Relaxed structures from a DFT study of the etch step HF(g) → F (on 3 Ta) + H (on 3 Ta) (HF breaking its H-F bond) on bare Ta(110)

They can include metastable forms and reference structures, such as a clean host or a free molecule. Learned potentials proposed many of the starting structures, and made any amorphous part.

A slab (FHTa64), relaxed in r2SCAN+rVV10 with the first 32 atoms held:
66
Lattice="11.4097 0 0 -3.8032 10.7572 0 0 0 22.5" pbc="T T F"
Ta 0.951 1.345 6
Ta 3.803 1.345 6
Ta 6.656 1.345 6
Ta 9.508 1.345 6
Ta 0 4.034 6
Ta 2.852 4.034 6
Ta 5.705 4.034 6
Ta 8.557 4.034 6
Ta -0.951 6.723 6
Ta 1.902 6.723 6
Ta 4.754 6.723 6
Ta 7.606 6.723 6
Ta -1.902 9.412 6
Ta 0.951 9.412 6
Ta 3.803 9.412 6
Ta 6.656 9.412 6
Ta 0 0 8.329
Ta 2.852 0 8.329
Ta 5.705 0 8.329
Ta 8.557 0 8.329
Ta -0.951 2.689 8.329
Ta 1.902 2.689 8.329
Ta 4.754 2.689 8.329
Ta 7.606 2.689 8.329
Ta -1.902 5.379 8.329
Ta 0.951 5.379 8.329
Ta 3.803 5.379 8.329
Ta 6.656 5.379 8.329
Ta -2.852 8.068 8.329
Ta 0 8.068 8.329
Ta 2.852 8.068 8.329
Ta 5.705 8.068 8.329
Ta 0.952 1.346 10.644
Ta 3.802 1.344 10.645
Ta 9.508 1.345 10.648
Ta 0 4.032 10.644
Ta 7.608 6.726 10.646
Ta -1.901 9.413 10.649
Ta 3.805 9.415 10.647
Ta 6.657 9.414 10.644
Ta 6.652 1.35 10.654
Ta 2.854 4.036 10.652
Ta 5.698 4.038 10.654
Ta 8.553 4.036 10.65
Ta -0.944 6.722 10.653
Ta 1.908 6.718 10.653
Ta 4.749 6.715 10.665
Ta 0.954 9.409 10.65
Ta 0.002 0.002 12.879
Ta 8.565 0.005 12.891
Ta 1.911 2.701 12.872
Ta 4.752 2.68 12.874
Ta 7.619 2.686 12.887
Ta 10.457 2.687 12.887
Ta -1.901 5.379 12.886
Ta 0.94 5.372 12.872
Ta 6.662 5.395 12.872
Ta -2.85 8.076 12.891
Ta -0.009 8.077 12.888
Ta 2.863 8.079 12.872
Ta 5.707 8.067 12.875
Ta -0.952 10.755 12.888
Ta 1.901 10.754 12.886
Ta 3.795 5.365 13.034
H 4.589 6.47 15.004
F 4.031 5.718 15.305
